Relaxed structures: P-4m2 InGaP2(112) [zincblende (110)] on Fd-3m Si(100)

2 cells of InGaP2(112) on 6 of Si(100), with [1-10] along [001]; the film is strained by +1.6% and −3.6% in the plane and +1.3% along its normal. The learned potential PET-MAD placed the film on the substrate, for up to three pairs of terminations. DFT then relaxed up to 6 Å on each side of the interface, with the rest of the substrate held and the rest of the film rigid, and the same atoms of each slab alone.

The interface (22 Ga, 12 H, 22 In, 44 P and 102 Si atoms), relaxed in r2SCAN+rVV10:
202
Lattice="3.8403 3.8403 0 -11.5209 11.5209 0 0 0 60.48" pbc="T T F"
H -1.918 5.5 7.426
H 1.923 5.5 7.426
H -5.758 9.34 7.426
H -1.918 9.34 7.426
H -9.598 13.18 7.426
H -5.758 13.18 7.426
H -1.926 3.691 8.576
H 1.915 3.691 8.576
H -5.766 7.531 8.576
H -1.926 7.531 8.576
H -9.606 11.371 8.576
H -5.766 11.371 8.576
Si -1.92 2.223 8.8
Si 1.92 2.223 8.8
Si -5.761 6.063 8.8
Si -1.92 6.063 8.8
Si -9.601 9.904 8.8
Si -5.761 9.904 8.8
Si -0.001 1.895 10.091
Si -3.842 5.736 10.091
Si -0.001 5.736 10.091
Si -7.682 9.576 10.091
Si -3.842 9.576 10.091
Si -7.682 13.416 10.091
Si 0 3.818 11.448
Si -3.84 7.658 11.448
Si 0 7.658 11.448
Si -7.68 11.498 11.448
Si -3.84 11.498 11.448
Si -7.68 15.339 11.448
Si -1.92 3.842 12.804
Si 1.92 3.842 12.804
Si -5.761 7.683 12.804
Si -1.92 7.683 12.804
Si -9.601 11.523 12.804
Si -5.761 11.523 12.804
Si -1.92 1.92 14.158
Si 1.92 1.92 14.158
Si -5.76 5.76 14.158
Si -1.92 5.76 14.158
Si -9.601 9.601 14.158
Si -5.76 9.601 14.158
Si 0 1.92 15.516
Si -3.84 5.76 15.516
Si 0 5.76 15.516
Si -7.681 9.601 15.516
Si -3.84 9.601 15.516
Si -7.681 13.441 15.516
Si 0 0 16.874
Si -3.84 3.84 16.874
Si 0 3.84 16.874
Si -7.681 7.681 16.874
Si -3.84 7.681 16.874
Si -7.681 11.521 16.874
Si -1.92 3.84 18.232
Si 1.92 3.84 18.232
Si -5.76 7.681 18.232
Si -1.92 7.681 18.232
Si -9.601 11.521 18.232
Si -5.76 11.521 18.232
Si -1.92 1.92 19.589
Si 1.92 1.92 19.589
Si -5.76 5.76 19.589
Si -1.92 5.76 19.589
Si -9.601 9.601 19.589
Si -5.76 9.601 19.589
Si 0 1.92 20.947
Si -3.84 5.76 20.947
Si 0 5.76 20.947
Si -7.681 9.601 20.947
Si -3.84 9.601 20.947
Si -7.681 13.441 20.947
Si 0 0 22.305
Si -3.84 3.84 22.305
Si 0 3.84 22.305
Si -7.681 7.681 22.305
Si -3.84 7.681 22.305
Si -7.681 11.521 22.305
Si -1.92 3.84 23.663
Si 1.92 3.84 23.663
Si -5.76 7.681 23.663
Si -1.92 7.681 23.663
Si -9.601 11.521 23.663
Si -5.76 11.521 23.663
Si -1.92 1.92 25.02
Si 1.92 1.92 25.02
Si -5.76 5.76 25.02
Si -1.92 5.76 25.02
Si -9.601 9.601 25.02
Si -5.76 9.601 25.02
Si -3.835 9.605 26.294
Si -7.681 13.435 26.301
Si 0.005 5.746 26.388
Si -7.687 9.591 26.39
Si -0.006 1.956 26.457
Si -3.845 5.725 26.452
Si -3.88 7.764 27.677
Si -3.864 11.45 27.684
Si -7.692 11.571 27.675
Si -7.669 15.283 27.683
Si 0.03 7.58 27.85
Si -0.02 3.926 27.88
Si -5.8 7.745 29.04
Si -9.59 11.446 29.038
Si -5.785 11.503 29.022
Si 2.018 3.853 29.114
Si -2.009 7.682 29.068
Si -1.928 3.823 29.404
Si 1.506 1.837 30.309
Si -5.329 5.822 30.254
Si -8.972 9.544 30.297
Si -6.534 9.627 30.314
Si -0.984 1.838 30.474
Si -2.888 5.891 30.453
P -8.643 13.287 32.222
In -3.161 9.603 32.26
Ga -6.211 12.648 32.316
P -2.664 7.012 32.447
P -5.737 10.183 32.376
P -0.231 4.199 32.482
In 2.287 4.28 32.57
Ga -0.534 6.359 33.077
P -9.065 9.661 34.318
In -9.578 12.165 34.332
Ga -6.714 9.169 34.358
In -3.929 6.241 34.513
P -6.375 6.798 34.51
Ga -0.866 3.407 34.594
P -3.221 3.825 34.552
P -0.506 1.102 34.717
P -5.748 10.09 36.371
P 0.098 4.351 36.509
Ga -3.409 9.684 36.516
In -6.225 12.591 36.477
Ga 2.416 3.871 36.578
In -0.539 6.771 36.599
P -2.991 7.338 36.592
P -8.705 13.065 36.565
P -0.437 0.981 38.476
P -6.198 6.742 38.476
In -0.988 3.441 38.561
P -3.446 3.998 38.639
Ga -3.859 6.337 38.556
In -6.748 9.201 38.561
P -9.206 9.759 38.639
Ga -9.62 12.097 38.556
P -2.856 7.241 40.507
P -8.617 13.001 40.507
In 2.354 3.939 40.592
Ga -0.518 6.835 40.587
In -3.407 9.7 40.592
Ga -6.278 12.596 40.587
P -0.104 4.497 40.671
P -5.864 10.258 40.671
P -3.355 3.899 42.539
P -9.116 9.66 42.539
Ga -1.017 3.494 42.618
In -3.905 6.358 42.623
Ga -6.777 9.254 42.618
In -9.666 12.119 42.623
P -0.603 1.156 42.702
P -6.363 6.916 42.702
Ga 2.325 3.993 44.649
P -0.014 4.398 44.57
Ga -3.436 9.753 44.649
P -5.774 10.159 44.57
In -0.564 6.857 44.654
P -3.022 7.415 44.733
In -6.324 12.618 44.654
P -8.782 13.175 44.733
P -0.512 1.057 46.601
P -6.273 6.817 46.601
In -1.063 3.516 46.685
Ga -3.935 6.412 46.68
In -6.823 9.276 46.685
Ga -9.695 12.172 46.68
P -3.521 4.073 46.764
P -9.281 9.834 46.764
In 2.281 3.987 48.684
Ga -0.606 6.897 48.689
P -2.952 7.283 48.652
In -3.48 9.747 48.684
Ga -6.366 12.658 48.689
P -8.712 13.043 48.652
P -0.18 4.554 48.808
P -5.941 10.315 48.808
P -3.417 3.972 50.638
P -9.177 9.732 50.638
P -0.677 1.209 50.804
Ga -1.087 3.548 50.786
In -3.967 6.434 50.846
P -6.438 6.969 50.804
Ga -6.847 9.308 50.786
In -9.727 12.194 50.846
Ga 1.96 3.783 52.349
Ga -3.801 9.544 52.349
In -0.85 6.622 52.426
In -6.611 12.383 52.426
P -0.256 4.232 52.915
P -6.016 9.993 52.915
P -3.147 7.426 53.065
P -8.907 13.186 53.065

The strained slab of P-4m2 InGaP2(112) [zincblende (110)] alone (22 Ga, 22 In and 44 P atoms), relaxed in r2SCAN+rVV10:
88
Lattice="3.8403 3.8403 0 -11.5209 11.5209 0 0 0 34.56" pbc="T T F"
P -2.833 7.117 6.819
P -8.593 12.877 6.82
P -0.29 4.245 6.988
P -6.05 10.005 6.988
In 2.105 3.645 7.465
In -3.656 9.406 7.465
Ga -0.728 6.462 7.57
Ga -6.489 12.222 7.57
In -3.835 6.301 9.031
In -9.596 12.061 9.031
Ga -0.951 3.412 9.115
P -3.292 3.828 9.099
Ga -6.712 9.173 9.115
P -9.052 9.589 9.099
P -0.544 1.079 9.261
P -6.304 6.839 9.261
P 0.045 4.321 11.094
P -5.716 10.081 11.094
Ga 2.385 3.893 11.211
In -0.525 6.782 11.216
P -2.992 7.306 11.235
Ga -3.375 9.653 11.211
In -6.285 12.542 11.216
P -8.752 13.067 11.235
P -0.443 0.976 13.137
P -6.203 6.737 13.137
In -0.993 3.435 13.222
Ga -3.865 6.331 13.216
In -6.754 9.196 13.222
Ga -9.625 12.092 13.216
P -3.451 3.993 13.3
P -9.211 9.753 13.3
Ga -0.523 6.83 15.248
P -2.862 7.235 15.168
Ga -6.284 12.591 15.248
P -8.622 12.996 15.168
In 2.348 3.934 15.253
P -0.11 4.492 15.332
In -3.412 9.694 15.253
P -5.87 10.252 15.332
P -3.361 3.894 17.2
P -9.121 9.654 17.2
Ga -1.022 3.489 17.279
In -3.911 6.353 17.284
Ga -6.783 9.249 17.279
In -9.671 12.114 17.284
P -0.608 1.15 17.363
P -6.369 6.911 17.363
P -0.019 4.393 19.231
P -5.78 10.153 19.231
Ga 2.319 3.987 19.31
In -0.57 6.852 19.315
Ga -3.441 9.748 19.31
In -6.33 12.612 19.315
P -3.027 7.41 19.394
P -8.788 13.17 19.394
P -0.518 1.051 21.262
In -1.068 3.51 21.346
Ga -3.94 6.406 21.341
P -6.279 6.812 21.262
In -6.829 9.271 21.346
Ga -9.7 12.167 21.341
P -3.526 4.068 21.425
P -9.287 9.829 21.425
In 2.275 3.982 23.345
Ga -0.612 6.892 23.35
P -2.957 7.278 23.313
In -3.485 9.742 23.345
Ga -6.372 12.652 23.35
P -8.718 13.038 23.313
P -0.186 4.549 23.469
P -5.946 10.309 23.469
P -3.422 3.967 25.299
P -9.183 9.727 25.299
Ga -1.092 3.542 25.447
Ga -6.853 9.303 25.447
P -0.683 1.204 25.465
In -3.972 6.429 25.507
P -6.443 6.964 25.465
In -9.733 12.189 25.507
Ga 1.954 3.778 27.01
Ga -3.806 9.539 27.01
In -0.856 6.617 27.087
In -6.616 12.377 27.087
P -0.262 4.227 27.576
P -6.022 9.988 27.576
P -3.152 7.421 27.726
P -8.913 13.181 27.726
